Relaxed structures from a DFT study of the reaction O-MoCl4* + Si2H6 → O-MoHCl3* + SiH2(SiH3)Cl (ligand swap with a co-reactant; following O-H* + MoCl5 → O-MoCl4* + HCl; the grafted Mo is bonded to one O of the surface) on α-cristobalite SiO2(101) with 4.9 single silanols per nm²

They can include metastable forms and reference structures, such as a clean host or a free molecule. Learned potentials proposed many of the starting structures, and made any amorphous part.

A slab (4 Cl, 21 H, 1 Mo, 64 O and 34 Si atoms, net moment 1 μB), relaxed in r2SCAN+rVV10 with the first 40 atoms held:
124
Lattice="12.8567 0 0 -2.0524 12.6918 0 0 0 27.5" pbc="T T F"
H 7.08 2.814 6
H 3.353 5.987 6
H -0.375 9.16 6
H 8.755 12.333 6
H 1.73 0.184 6.474
H 10.859 3.357 6.474
H 7.132 6.53 6.474
H 3.405 9.703 6.474
O 5.86 1.102 7.332
O 2.133 4.275 7.332
O 11.262 7.448 7.332
O 7.535 10.621 7.332
Si 6.589 2.542 7.355
Si 2.862 5.715 7.355
Si -0.866 8.888 7.355
Si 8.264 12.061 7.355
Si 2.254 0.294 7.843
O 9.266 0.518 7.774
Si 11.383 3.467 7.843
O 5.539 3.691 7.774
Si 7.656 6.64 7.843
O 1.812 6.864 7.774
Si 3.929 9.813 7.843
O 10.942 10.037 7.774
O 0 2.816 7.898
O 9.129 5.989 7.898
O 5.402 9.162 7.898
O 1.675 12.335 7.898
Si 5.232 0.017 8.345
O 2.383 1.84 8.29
Si 1.505 3.19 8.345
O 11.512 5.013 8.29
Si 10.634 6.363 8.345
O 7.785 8.186 8.29
Si 6.907 9.536 8.345
O 4.058 11.358 8.29
O 7.806 2.577 8.414
O 4.078 5.75 8.414
O 0.351 8.923 8.414
O 9.48 12.096 8.414
Si 1.648 8.064 8.849
Si 10.777 11.241 8.841
Si 9.107 1.718 8.856
O 10.408 2.674 8.863
Si 5.378 4.893 8.856
O 6.68 5.847 8.864
O 2.949 9.023 8.868
O -0.769 12.187 8.867
O 5.254 0.64 9.84
O 1.533 3.831 9.821
O 10.64 7.004 9.826
O 6.958 10.16 9.826
O 1.434 7.493 10.345
O 10.545 10.671 10.329
O 8.938 1.133 10.354
O 5.182 4.333 10.359
O 0.156 2.102 11.235
Si 4.655 0.398 11.314
Si 0.894 3.545 11.27
O 9.279 5.296 11.272
Si 10.019 6.734 11.292
O 5.505 8.492 11.252
Si 6.315 9.894 11.276
O 1.829 11.653 11.293
O -0.15 4.719 11.634
O 5.297 11.105 11.598
O 3.622 1.569 11.702
O 8.978 7.906 11.674
Si 11.076 10.835 11.842
Si 9.45 1.323 11.883
Si 5.705 4.515 11.885
Si 1.962 7.616 11.868
O -0.302 10.171 11.946
O 3.444 7.018 12.017
O 10.929 0.708 12.095
O 7.174 3.881 12.057
O 9.554 2.881 12.275
O 5.817 6.071 12.307
O 2.076 9.187 12.301
Si 1.217 10.535 12.259
O -1.599 12.38 12.278
O 5.827 0.38 12.424
Si 12.473 1.074 12.374
O 2.072 3.583 12.373
Si 8.71 4.255 12.384
O 11.22 6.769 12.374
Si 4.968 7.44 12.368
O 7.469 9.897 12.401
O 8.418 0.524 12.84
Si 3.388 2.75 12.798
O 4.678 3.718 12.848
Si -0.36 5.864 12.765
O 0.946 6.824 12.835
Si 8.798 9.061 12.804
O 10.079 10.044 12.814
Si 5.107 12.206 12.764
O -0.181 1.764 13.834
O 1.302 11.211 13.793
O 8.811 4.899 13.864
O 5.162 8.063 13.852
H 4.998 9.001 14.01
O 4.9 11.345 14.124
H 0.702 1.703 14.224
O 2.996 2.138 14.246
H 9.688 5.066 14.229
O -0.718 5.181 14.193
O 8.686 8.472 14.301
H -0.381 4.296 14.367
H 7.924 7.924 14.516
H 3.654 1.686 14.794
H 4.51 11.777 14.895
H 9.705 11.612 14.958
Cl -0.547 9.488 15.402
Mo 1.064 11.106 15.563
H 7.401 11.22 15.555
Cl 4.759 0.091 16.005
Si 8.747 11.555 16.088
Cl -0.425 12.476 16.549
H 10.731 0.214 16.708
Cl 2.348 9.697 16.747
H 9.465 8.621 17.159
Si 9.379 9.995 17.71
H 10.69 10.352 18.312
H 8.363 10.005 18.796

A slab (4 Cl, 21 H, 1 Mo, 64 O and 34 Si atoms, net moment 1 μB), relaxed in r2SCAN+rVV10 with the first 40 atoms held:
124
Lattice="12.8567 0 0 -2.0524 12.6918 0 0 0 27.5" pbc="T T F"
H 7.08 2.814 6
H 3.353 5.987 6
H -0.375 9.16 6
H 8.755 12.333 6
H 1.73 0.184 6.474
H 10.859 3.357 6.474
H 7.132 6.53 6.474
H 3.405 9.703 6.474
O 5.86 1.102 7.332
O 2.133 4.275 7.332
O 11.262 7.448 7.332
O 7.535 10.621 7.332
Si 6.589 2.542 7.355
Si 2.862 5.715 7.355
Si -0.866 8.888 7.355
Si 8.264 12.061 7.355
Si 2.254 0.294 7.843
O 9.266 0.518 7.774
Si 11.383 3.467 7.843
O 5.539 3.691 7.774
Si 7.656 6.64 7.843
O 1.812 6.864 7.774
Si 3.929 9.813 7.843
O 10.942 10.037 7.774
O 0 2.816 7.898
O 9.129 5.989 7.898
O 5.402 9.162 7.898
O 1.675 12.335 7.898
Si 5.232 0.017 8.345
O 2.383 1.84 8.29
Si 1.505 3.19 8.345
O 11.512 5.013 8.29
Si 10.634 6.363 8.345
O 7.785 8.186 8.29
Si 6.907 9.536 8.345
O 4.058 11.358 8.29
O 7.806 2.577 8.414
O 4.078 5.75 8.414
O 0.351 8.923 8.414
O 9.48 12.096 8.414
Si 1.649 8.063 8.849
Si 10.777 11.239 8.849
Si 9.109 1.721 8.852
O 10.409 2.677 8.862
Si 5.378 4.891 8.854
O 6.678 5.848 8.862
O 2.949 9.024 8.867
O -0.77 12.187 8.867
O 5.231 0.634 9.842
O 1.534 3.848 9.81
O 10.67 7.016 9.818
O 6.912 10.161 9.833
O 5.197 4.298 10.346
O 1.445 7.477 10.339
O 10.555 10.679 10.347
O 8.948 1.151 10.353
O 0.164 2.119 11.226
O 9.199 5.351 11.203
Si 4.631 0.438 11.324
Si 0.879 3.572 11.251
Si 9.994 6.76 11.256
O 5.462 8.55 11.319
Si 6.275 9.949 11.301
O 1.791 11.7 11.356
O -0.189 4.735 11.584
O 8.986 7.968 11.6
O 5.3 11.187 11.642
O 3.603 1.628 11.681
Si 9.451 1.386 11.878
Si 5.698 4.531 11.872
Si 1.942 7.624 11.871
Si 11.053 10.852 11.874
O -0.324 10.201 12.021
O 10.922 0.766 12.12
O 7.166 3.905 12.109
O 3.416 7.02 12.071
O 9.577 2.956 12.233
O 5.824 6.101 12.207
O 2.051 9.198 12.27
Si 1.208 10.552 12.305
O -1.63 12.401 12.298
O 5.808 0.459 12.423
Si 12.472 1.112 12.38
O 2.05 3.648 12.356
Si 8.706 4.31 12.35
O 11.152 6.749 12.386
Si 4.944 7.445 12.392
O 7.459 9.952 12.401
Si -0.4 5.861 12.733
O 8.399 0.639 12.841
Si 3.361 2.805 12.783
O 4.655 3.769 12.847
O 0.884 6.842 12.807
Si 8.761 9.071 12.768
O 10.039 10.066 12.845
Si 5.096 12.306 12.796
O -0.155 1.819 13.83
O 8.917 5.007 13.809
O 5.026 8.006 13.902
O 1.353 11.164 13.861
H 0.748 1.794 14.181
O 2.935 2.19 14.219
H 9.809 4.948 14.176
O -0.737 5.137 14.151
H 5.869 8.317 14.248
O 8.451 8.347 14.184
O 4.918 11.539 14.202
H -0.375 4.256 14.298
H 8.711 7.426 14.291
H 3.569 1.714 14.778
H 2.509 5.273 14.923
H 4.461 11.986 14.923
H 2.381 7.68 15.043
Cl -0.439 9.394 15.449
Mo 1.045 11.135 15.625
Si 2.493 6.44 15.844
Cl 4.635 0.235 16.008
Cl -0.589 12.464 16.394
H 3.779 6.467 16.588
H -0.595 6.383 16.76
Cl 2.252 9.967 17.11
Si 0.743 6.252 17.386
H 0.82 4.919 18.044
H 0.877 7.291 18.44

A slab (4 Cl, 21 H, 1 Mo, 64 O and 34 Si atoms, net moment 1 μB), relaxed in r2SCAN+rVV10 with the first 40 atoms held:
124
Lattice="12.8567 0 0 -2.0524 12.6918 0 0 0 27.5" pbc="T T F"
H 7.08 2.814 6
H 3.353 5.987 6
H -0.375 9.16 6
H 8.755 12.333 6
H 1.73 0.184 6.474
H 10.859 3.357 6.474
H 7.132 6.53 6.474
H 3.405 9.703 6.474
O 5.86 1.102 7.332
O 2.133 4.275 7.332
O 11.262 7.448 7.332
O 7.535 10.621 7.332
Si 6.589 2.542 7.355
Si 2.862 5.715 7.355
Si -0.866 8.888 7.355
Si 8.264 12.061 7.355
Si 2.254 0.294 7.843
O 9.266 0.518 7.774
Si 11.383 3.467 7.843
O 5.539 3.691 7.774
Si 7.656 6.64 7.843
O 1.812 6.864 7.774
Si 3.929 9.813 7.843
O 10.942 10.037 7.774
O 0 2.816 7.898
O 9.129 5.989 7.898
O 5.402 9.162 7.898
O 1.675 12.335 7.898
Si 5.232 0.017 8.345
O 2.383 1.84 8.29
Si 1.505 3.19 8.345
O 11.512 5.013 8.29
Si 10.634 6.363 8.345
O 7.785 8.186 8.29
Si 6.907 9.536 8.345
O 4.058 11.358 8.29
O 7.806 2.577 8.414
O 4.078 5.75 8.414
O 0.351 8.923 8.414
O 9.48 12.096 8.414
Si 10.776 11.241 8.843
Si 9.107 1.719 8.855
O 10.409 2.674 8.863
Si 5.377 4.893 8.856
O 6.68 5.847 8.864
Si 1.648 8.063 8.85
O 2.949 9.022 8.867
O -0.769 12.186 8.867
O 5.25 0.637 9.841
O 1.549 3.834 9.817
O 10.646 7.001 9.828
O 6.955 10.154 9.83
O 1.425 7.496 10.347
O 10.542 10.678 10.335
O 8.934 1.137 10.352
O 5.18 4.333 10.359
O 0.141 2.114 11.212
Si 4.643 0.395 11.313
Si 0.889 3.55 11.255
O 9.249 5.319 11.272
Si 10.014 6.745 11.291
O 5.481 8.5 11.256
Si 6.305 9.896 11.279
O 1.812 11.652 11.287
O -0.154 4.732 11.591
O 5.298 11.117 11.596
O 3.612 1.571 11.696
O 8.995 7.939 11.659
Si 9.438 1.34 11.881
Si 5.69 4.522 11.888
Si 1.943 7.618 11.874
Si 11.058 10.856 11.852
O 3.424 7.021 12.024
O -0.324 10.185 11.969
O 10.918 0.727 12.098
O 7.16 3.889 12.07
O 9.546 2.901 12.265
O 5.799 6.078 12.306
O 2.049 9.19 12.31
Si 1.201 10.544 12.266
O -1.608 12.404 12.275
O 5.81 0.374 12.427
Si 12.462 1.097 12.362
O 2.053 3.578 12.372
Si 8.695 4.27 12.385
O 11.205 6.755 12.385
Si 4.948 7.447 12.373
O 7.449 9.887 12.413
O 8.402 0.547 12.835
Si 3.374 2.75 12.794
O 4.659 3.724 12.846
Si -0.369 5.846 12.75
O 0.926 6.819 12.837
Si 8.792 9.071 12.81
O 10.045 10.094 12.831
Si 5.101 12.216 12.764
O -0.185 1.804 13.815
O 1.305 11.237 13.791
O 8.807 4.912 13.867
O 5.136 8.064 13.858
H 5.004 9.007 14.017
O 4.916 11.36 14.131
H 0.7 1.749 14.201
O 2.984 2.135 14.241
H -0.434 4.182 14.249
O -0.711 5.101 14.153
H 9.687 5.07 14.228
O 8.699 8.445 14.291
H 7.988 7.828 14.482
H 3.644 1.693 14.794
H 4.493 11.784 14.89
Cl -0.619 9.581 15.354
Mo 1.038 11.143 15.559
Cl 4.765 0.097 16.005
H 0.774 6.818 16.087
H 11.227 6.732 16.441
Cl -0.427 12.53 16.554
Cl 2.271 9.702 16.756
Si -0.3 6.5 17.058
H -0.191 5.064 17.431
H -0.406 9.243 18.692
Si -0.092 7.819 18.979
H 1.289 7.748 19.523
H -1.031 7.343 20.029

A slab (4 Cl, 21 H, 1 Mo, 64 O and 34 Si atoms, net moment 1 μB), relaxed in r2SCAN+rVV10 with the first 40 atoms held:
124
Lattice="12.8567 0 0 -2.0524 12.6918 0 0 0 27.5" pbc="T T F"
H 7.08 2.814 6
H 3.353 5.987 6
H -0.375 9.16 6
H 8.755 12.333 6
H 1.73 0.184 6.474
H 10.859 3.357 6.474
H 7.132 6.53 6.474
H 3.405 9.703 6.474
O 5.86 1.102 7.332
O 2.133 4.275 7.332
O 11.262 7.448 7.332
O 7.535 10.621 7.332
Si 6.589 2.542 7.355
Si 2.862 5.715 7.355
Si -0.866 8.888 7.355
Si 8.264 12.061 7.355
Si 2.254 0.294 7.843
O 9.266 0.518 7.774
Si 11.383 3.467 7.843
O 5.539 3.691 7.774
Si 7.656 6.64 7.843
O 1.812 6.864 7.774
Si 3.929 9.813 7.843
O 10.942 10.037 7.774
O 0 2.816 7.898
O 9.129 5.989 7.898
O 5.402 9.162 7.898
O 1.675 12.335 7.898
Si 5.232 0.017 8.345
O 2.383 1.84 8.29
Si 1.505 3.19 8.345
O 11.512 5.013 8.29
Si 10.634 6.363 8.345
O 7.785 8.186 8.29
Si 6.907 9.536 8.345
O 4.058 11.358 8.29
O 7.806 2.577 8.414
O 4.078 5.75 8.414
O 0.351 8.923 8.414
O 9.48 12.096 8.414
Si 1.65 8.065 8.847
Si 10.777 11.24 8.845
Si 9.108 1.718 8.855
O 10.408 2.676 8.863
Si 5.376 4.892 8.857
O 6.68 5.846 8.864
O 2.949 9.024 8.867
O -0.77 12.187 8.867
O 5.253 0.638 9.84
O 1.53 3.841 9.816
O 10.644 7.001 9.827
O 6.949 10.162 9.827
O 1.443 7.491 10.342
O 10.552 10.668 10.336
O 8.941 1.135 10.352
O 5.174 4.331 10.358
O 0.136 2.123 11.223
Si 4.641 0.41 11.311
Si 0.878 3.561 11.259
O 9.233 5.334 11.278
Si 10.005 6.756 11.289
O 5.489 8.509 11.261
Si 6.306 9.909 11.28
O 1.801 11.672 11.296
O -0.168 4.736 11.615
O 8.994 7.96 11.647
O 5.293 11.123 11.606
O 3.616 1.594 11.681
Si 9.443 1.348 11.88
Si 5.689 4.519 11.887
Si 1.958 7.627 11.868
Si 11.066 10.852 11.854
O 3.438 7.03 12.043
O -0.314 10.186 11.99
O 10.919 0.733 12.114
O 7.154 3.877 12.065
O 9.55 2.911 12.251
O 5.812 6.077 12.294
O 2.071 9.201 12.289
Si 1.212 10.549 12.27
O -1.606 12.403 12.259
O 5.808 0.389 12.426
Si 12.467 1.096 12.369
O 2.052 3.597 12.365
Si 8.687 4.272 12.382
O 11.194 6.769 12.385
Si 4.968 7.447 12.375
O 7.459 9.914 12.406
O 8.4 0.563 12.835
Si 3.367 2.762 12.788
Si -0.374 5.873 12.755
O 0.923 6.842 12.818
Si 8.793 9.083 12.807
O 10.06 10.089 12.843
Si 5.099 12.232 12.765
O 4.653 3.735 12.854
O -0.163 1.778 13.829
O 1.342 11.216 13.807
O 8.784 4.899 13.87
O 5.199 8.056 13.861
H 5.013 8.986 14.039
O 4.91 11.388 14.14
H 0.739 1.75 14.181
O 2.957 2.123 14.22
H 9.657 5.09 14.232
O -0.703 5.185 14.187
O 8.669 8.442 14.28
H -0.353 4.304 14.355
H 7.893 7.906 14.468
H 3.606 1.666 14.774
H 4.529 11.839 14.905
H 2.589 7.18 15.033
H 2.259 4.792 15.076
Cl -0.144 9.204 15.448
Mo 1.241 11.024 15.583
Si 2.55 5.987 15.91
Cl 4.751 0.183 15.989
H 3.894 5.808 16.522
Cl 2.746 9.784 16.702
Cl -0.359 12.174 16.658
H -0.426 6.29 17.048
Si 0.947 6.206 17.598
H 1.212 7.418 18.415
H 1.027 5.02 18.493

A slab (3 Cl, 16 H, 1 Mo, 64 O and 32 Si atoms, net moment 1 μB), relaxed in r2SCAN+rVV10 with the first 40 atoms held:
116
Lattice="12.8567 0 0 -2.0524 12.6918 0 0 0 27.5" pbc="T T F"
H 7.08 2.814 6
H 3.353 5.987 6
H -0.375 9.16 6
H 8.755 12.333 6
H 1.73 0.184 6.474
H 10.859 3.357 6.474
H 7.132 6.53 6.474
H 3.405 9.703 6.474
O 5.86 1.102 7.332
O 2.133 4.275 7.332
O 11.262 7.448 7.332
O 7.535 10.621 7.332
Si 6.589 2.542 7.355
Si 2.862 5.715 7.355
Si -0.866 8.888 7.355
Si 8.264 12.061 7.355
Si 2.254 0.294 7.843
O 9.266 0.518 7.774
Si 11.383 3.467 7.843
O 5.539 3.691 7.774
Si 7.656 6.64 7.843
O 1.812 6.864 7.774
Si 3.929 9.813 7.843
O 10.942 10.037 7.774
O 0 2.816 7.898
O 9.129 5.989 7.898
O 5.402 9.162 7.898
O 1.675 12.335 7.898
Si 5.232 0.017 8.345
O 2.383 1.84 8.29
Si 1.505 3.19 8.345
O 11.512 5.013 8.29
Si 10.634 6.363 8.345
O 7.785 8.186 8.29
Si 6.907 9.536 8.345
O 4.058 11.358 8.29
O 7.806 2.577 8.414
O 4.078 5.75 8.414
O 0.351 8.923 8.414
O 9.48 12.096 8.414
Si 1.648 8.063 8.848
Si 10.776 11.241 8.846
Si 9.105 1.718 8.852
O 10.408 2.672 8.864
Si 5.379 4.893 8.854
O 6.68 5.849 8.863
O 2.949 9.022 8.867
O -0.769 12.186 8.867
O 5.261 0.637 9.839
O 1.541 3.816 9.829
O 10.652 7.006 9.825
O 6.952 10.167 9.826
O 8.905 1.131 10.342
O 1.435 7.479 10.339
O 10.548 10.682 10.342
O 5.193 4.329 10.354
O 5.509 8.496 11.247
Si 4.654 0.402 11.311
O 0.143 2.115 11.257
Si 0.91 3.541 11.285
O 9.297 5.302 11.275
Si 10.038 6.74 11.293
Si 6.321 9.897 11.281
O 1.818 11.663 11.291
O -0.122 4.73 11.638
O 5.3 11.099 11.63
O 3.631 1.584 11.687
O 9.004 7.92 11.668
Si 9.445 1.317 11.859
Si 5.727 4.519 11.874
Si 1.972 7.618 11.858
Si 11.074 10.841 11.858
O 10.918 0.674 12.015
O 7.195 3.882 12.047
O 3.453 7.015 12.006
O -0.304 10.178 11.965
O 9.578 2.874 12.251
O 5.838 6.076 12.289
O 2.086 9.194 12.265
Si 1.221 10.538 12.261
O -1.606 12.386 12.307
O 5.823 0.382 12.426
Si 12.443 1.069 12.366
O 2.086 3.569 12.391
Si 8.733 4.248 12.376
O 11.237 6.771 12.377
Si 4.977 7.437 12.357
O 7.477 9.89 12.403
O 8.418 0.539 12.837
Si 3.417 2.753 12.801
O 4.701 3.731 12.841
Si -0.339 5.871 12.77
O 0.96 6.839 12.841
Si 8.807 9.058 12.813
O 10.077 10.06 12.841
Si 5.106 12.221 12.776
O -0.278 1.771 13.825
O 5.168 8.05 13.846
O 1.344 11.177 13.801
O 8.838 4.874 13.864
H 5.001 8.986 14.01
H 9.717 5.044 14.224
O -0.694 5.183 14.196
O 4.905 11.396 14.161
O 3.106 2.126 14.257
O 8.687 8.44 14.296
H -0.335 4.307 14.37
H 0.343 1.392 14.457
H 7.936 7.873 14.489
H 3.814 1.828 14.839
H 4.515 11.839 14.924
Mo 0.952 11.316 15.54
Cl -0.471 9.573 15.805
Cl 1.433 0.072 16.326
Cl 4.69 0.073 16.272
H 1.855 10.341 16.548

A slab (3 Cl, 16 H, 1 Mo, 64 O and 32 Si atoms, net moment 1 μB), relaxed in r2SCAN+rVV10 with the first 40 atoms held:
116
Lattice="12.8567 0 0 -2.0524 12.6918 0 0 0 27.5" pbc="T T F"
H 7.08 2.814 6
H 3.353 5.987 6
H -0.375 9.16 6
H 8.755 12.333 6
H 1.73 0.184 6.474
H 10.859 3.357 6.474
H 7.132 6.53 6.474
H 3.405 9.703 6.474
O 5.86 1.102 7.332
O 2.133 4.275 7.332
O 11.262 7.448 7.332
O 7.535 10.621 7.332
Si 6.589 2.542 7.355
Si 2.862 5.715 7.355
Si -0.866 8.888 7.355
Si 8.264 12.061 7.355
Si 2.254 0.294 7.843
O 9.266 0.518 7.774
Si 11.383 3.467 7.843
O 5.539 3.691 7.774
Si 7.656 6.64 7.843
O 1.812 6.864 7.774
Si 3.929 9.813 7.843
O 10.942 10.037 7.774
O 0 2.816 7.898
O 9.129 5.989 7.898
O 5.402 9.162 7.898
O 1.675 12.335 7.898
Si 5.232 0.017 8.345
O 2.383 1.84 8.29
Si 1.505 3.19 8.345
O 11.512 5.013 8.29
Si 10.634 6.363 8.345
O 7.785 8.186 8.29
Si 6.907 9.536 8.345
O 4.058 11.358 8.29
O 7.806 2.577 8.414
O 4.078 5.75 8.414
O 0.351 8.923 8.414
O 9.48 12.096 8.414
Si 1.648 8.063 8.848
Si 10.776 11.241 8.845
Si 9.106 1.718 8.853
O 10.408 2.673 8.863
Si 5.378 4.893 8.855
O 6.68 5.848 8.863
O 2.949 9.022 8.867
O -0.769 12.186 8.867
O 5.257 0.637 9.84
O 1.54 3.826 9.824
O 10.651 7.007 9.824
O 6.951 10.164 9.828
O 8.919 1.134 10.346
O 1.43 7.476 10.337
O 10.549 10.679 10.34
O 5.19 4.33 10.356
O 0.153 2.111 11.24
Si 4.653 0.4 11.314
Si 0.904 3.545 11.276
O 9.283 5.311 11.271
Si 10.033 6.744 11.291
O 5.505 8.498 11.255
Si 6.32 9.898 11.284
O 1.82 11.661 11.296
O -0.135 4.725 11.632
O 5.303 11.104 11.631
O 3.627 1.58 11.693
O 9.005 7.93 11.664
Si 9.449 1.328 11.866
Si 5.718 4.52 11.879
Si 1.967 7.612 11.855
Si 11.076 10.844 11.855
O 10.924 0.696 12.047
O 3.448 7.009 11.999
O -0.304 10.177 11.967
O 7.187 3.885 12.054
O 9.572 2.887 12.253
O 5.83 6.076 12.295
O 2.083 9.186 12.263
Si 1.222 10.534 12.263
O -1.598 12.391 12.292
O 5.824 0.386 12.425
Si 12.458 1.077 12.365
O 2.08 3.578 12.381
Si 8.724 4.258 12.376
O 11.231 6.77 12.376
Si 4.968 7.437 12.36
O 7.476 9.893 12.407
O 8.418 0.547 12.838
Si 3.405 2.755 12.799
O 4.692 3.728 12.845
Si -0.347 5.866 12.765
O 0.955 6.831 12.836
Si 8.81 9.064 12.813
O 10.075 10.072 12.842
Si 5.109 12.226 12.776
O -0.244 1.774 13.826
O 1.35 11.167 13.804
O 8.833 4.891 13.862
O 5.145 8.048 13.851
H 4.999 8.987 14.013
H 9.713 5.053 14.221
O -0.703 5.178 14.192
O 4.909 11.401 14.162
H 0.536 1.549 14.348
O 3.057 2.138 14.253
O 8.698 8.44 14.294
H -0.364 4.291 14.356
H 7.976 7.832 14.477
H 3.743 1.793 14.835
H 4.532 11.851 14.927
Mo 1.007 11.291 15.555
Cl -0.332 9.492 15.873
Cl 4.709 0.12 16.231
Cl -0.593 12.687 16.358
H 1.978 10.363 16.544

A slab (3 Cl, 16 H, 1 Mo, 64 O and 32 Si atoms, net moment 1 μB), relaxed in r2SCAN+rVV10 with the first 40 atoms held:
116
Lattice="12.8567 0 0 -2.0524 12.6918 0 0 0 27.5" pbc="T T F"
H 7.08 2.814 6
H 3.353 5.987 6
H -0.375 9.16 6
H 8.755 12.333 6
H 1.73 0.184 6.474
H 10.859 3.357 6.474
H 7.132 6.53 6.474
H 3.405 9.703 6.474
O 5.86 1.102 7.332
O 2.133 4.275 7.332
O 11.262 7.448 7.332
O 7.535 10.621 7.332
Si 6.589 2.542 7.355
Si 2.862 5.715 7.355
Si -0.866 8.888 7.355
Si 8.264 12.061 7.355
Si 2.254 0.294 7.843
O 9.266 0.518 7.774
Si 11.383 3.467 7.843
O 5.539 3.691 7.774
Si 7.656 6.64 7.843
O 1.812 6.864 7.774
Si 3.929 9.813 7.843
O 10.942 10.037 7.774
O 0 2.816 7.898
O 9.129 5.989 7.898
O 5.402 9.162 7.898
O 1.675 12.335 7.898
Si 5.232 0.017 8.345
O 2.383 1.84 8.29
Si 1.505 3.19 8.345
O 11.512 5.013 8.29
Si 10.634 6.363 8.345
O 7.785 8.186 8.29
Si 6.907 9.536 8.345
O 4.058 11.358 8.29
O 7.806 2.577 8.414
O 4.078 5.75 8.414
O 0.351 8.923 8.414
O 9.48 12.096 8.414
Si 1.649 8.063 8.849
Si 10.774 11.24 8.843
Si 9.107 1.718 8.853
O 10.408 2.675 8.863
Si 5.378 4.893 8.854
O 6.68 5.849 8.863
O 2.948 9.024 8.867
O -0.769 12.184 8.867
O 1.542 3.833 9.821
O 10.652 7.014 9.821
O 6.953 10.171 9.823
O 5.244 0.616 9.85
O 8.935 1.134 10.348
O 1.448 7.482 10.343
O 10.526 10.669 10.33
O 5.194 4.329 10.355
Si 4.662 0.422 11.34
O 0.176 2.121 11.255
Si 0.915 3.561 11.279
O 9.28 5.334 11.277
Si 10.034 6.764 11.29
O 5.493 8.537 11.269
Si 6.32 9.929 11.281
O 1.813 11.695 11.401
O -0.129 4.738 11.634
O 5.316 11.152 11.605
O 3.654 1.623 11.699
O 9.01 7.953 11.662
Si 11.079 10.835 11.835
Si 9.475 1.346 11.863
Si 5.735 4.538 11.871
Si 1.981 7.623 11.863
O -0.307 10.151 11.907
O 7.198 3.889 12.048
O 3.462 7.025 12.025
O 10.947 0.711 12.055
O 9.597 2.909 12.231
O 5.86 6.101 12.259
O 2.092 9.198 12.275
Si 1.196 10.522 12.295
O -1.577 12.383 12.255
O 5.85 0.424 12.435
Si 12.488 1.07 12.367
O 2.094 3.61 12.381
Si 8.733 4.269 12.374
O 11.236 6.787 12.371
Si 4.988 7.452 12.366
O 7.484 9.929 12.395
O 8.443 0.58 12.845
Si 3.423 2.797 12.803
Si -0.344 5.883 12.763
O 0.962 6.843 12.839
Si 8.806 9.088 12.809
O 10.089 10.076 12.846
Si 5.137 12.258 12.768
O 4.705 3.775 12.856
O -0.195 1.728 13.842
O 8.835 4.88 13.868
O 5.205 8.033 13.864
O 1.171 11.052 13.88
H 4.96 8.943 14.071
O 4.955 11.403 14.134
H 9.711 5.061 14.228
O -0.708 5.207 14.193
H 0.624 1.544 14.318
O 3.076 2.178 14.257
O 8.665 8.467 14.289
H -0.32 4.352 14.402
H 7.866 7.971 14.49
H 3.768 1.887 14.861
H 4.725 11.843 14.959
Mo 1.431 11.324 15.625
Cl 4.96 0.313 16.235
Cl 2.97 9.778 16.287
Cl -0.311 12.62 16.341
H 0.556 10.301 16.599

A molecule (1 Cl, 5 H and 2 Si atoms), relaxed in r2SCAN+rVV10:
8
pbc="F F F"
Cl 2.41 -0.479 -0.836
Si 0.67 -0.897 0.193
H 1.022 -1.083 1.621
H 0.128 -2.173 -0.331
Si -0.819 0.874 -0.113
H -2.099 0.583 0.584
H -1.081 1.058 -1.561
H -0.232 2.117 0.443
